Relaxed point defects in Ti3Si2 (P63mc)

Each is one defect in a periodic cell, named by the atoms that it adds and removes. Nearby atoms may have rearranged, and its site needn't be the most stable one. Unless it was free, the lattice is the bulk crystal's, which may come from another functional.

One interstitial N atom (NSi40Ti60), relaxed in r2SCAN with the lattice free:
101
Lattice="6.5089 -11.2737 0 -19.5266 11.2737 0 -19.5266 11.2737 -10.3749" pbc="T T T"
Ti -17.761 2.752 -9.154
Ti -19.525 5.807 -9.154
Ti -27.797 14.025 -9.154
Ti -11.407 -0.917 -9.099
Si -15.521 1.458 -9.064
Ti -13.016 1.87 -9.099
Si -22.06 5.234 -9.077
Si -16.989 5.234 -9.077
Si -19.525 8.393 -9.064
Si -28.608 9.014 -9.093
Si -23.459 9.014 -9.093
Ti -21.133 10.357 -9.099
Si -26.033 12.116 -9.077
Si -30.037 12.732 -9.064
Si -32.542 15.829 -9.093
Ti -24.313 6.535 -9.014
Ti -26.033 9.514 -9.014
Ti -34.262 17.808 -9.014
Si -19.525 3.77 -7.842
Ti -15.197 3.77 -7.799
Ti -21.689 7.517 -7.799
Ti -17.361 7.517 -7.799
Ti -28.197 11.296 -7.799
Ti -23.87 11.296 -7.799
Ti -30.361 15.044 -7.799
Ti -8.249 -2.74 -6.545
Si -10.466 -1.46 -6.544
Si -16.935 2.275 -6.52
Si -13.016 2.956 -6.544
Ti -13.016 5.516 -6.545
Si -19.525 6.76 -6.52
Ti -24.291 8.534 -6.545
Si -22.074 9.814 -6.544
Si -28.623 13.548 -6.52
Ti -14.549 0.897 -6.435
Ti -11.483 0.897 -6.435
Ti -21.234 4.757 -6.447
Ti -17.815 4.757 -6.447
Si -23.487 6.057 -6.436
Si -15.563 6.057 -6.436
Ti -19.525 9.516 -6.435
Si -26.033 10.469 -6.436
Ti -26.033 13.069 -6.447
Si -6.507 -3.746 -5.197
N -13.016 0.012 -5.207
Ti -8.716 0.007 -5.195
Ti -15.161 3.739 -5.195
Ti -10.87 3.739 -5.195
Ti -21.679 7.564 -5.195
Ti -17.37 7.564 -5.195
Ti -23.825 11.28 -5.195
Ti -11.485 -0.872 -3.971
Ti -13.016 1.78 -3.971
Ti -17.786 2.766 -3.969
Ti -8.245 2.766 -3.969
Ti -19.525 5.777 -3.969
Ti -21.056 10.402 -3.971
Si -2.541 -6.036 -3.909
Si -9.097 -2.25 -3.917
Si -3.917 -2.25 -3.917
Si -6.507 0.834 -3.909
Si -15.566 1.484 -3.861
Si -10.466 1.484 -3.861
Si -13.016 4.537 -3.917
Si -16.982 5.238 -3.909
Si -19.525 8.341 -3.861
Ti -4.784 -4.741 -3.824
Ti -6.507 -1.756 -3.824
Ti -14.739 6.533 -3.824
Si 0.002 -7.504 -2.616
Ti -2.176 -3.752 -2.605
Ti -8.667 0.008 -2.605
Ti -4.347 0.008 -2.605
Ti -15.186 3.78 -2.605
Ti -10.845 3.78 -2.605
Ti -17.347 7.522 -2.605
Ti -8.263 -2.732 -1.357
Ti -4.751 -2.732 -1.357
Ti -13.016 5.5 -1.357
Si 2.574 -8.989 -1.348
Ti -1.725 -6.507 -1.257
Ti 1.729 -6.507 -1.257
Si -3.973 -5.209 -1.253
Si 0.002 -4.534 -1.348
Si -10.508 -1.436 -1.343
Si -2.506 -1.436 -1.343
Si -6.507 -0.819 -1.253
Ti -14.63 0.944 -1.308
Ti -11.402 0.944 -1.308
Ti -6.507 1.776 -1.257
Si -9.079 2.285 -1.348
Si -13.016 2.908 -1.343
Si -15.55 6.065 -1.253
Ti -19.525 9.422 -1.308
Si -6.507 -3.746 -0.027
Ti -2.161 -3.725 -0.006
Ti -8.698 0.007 -0.006
Ti -4.316 0.007 -0.006
Ti -15.171 3.754 -0.006
Ti -10.861 3.754 -0.006
Ti -17.362 7.549 -0.006
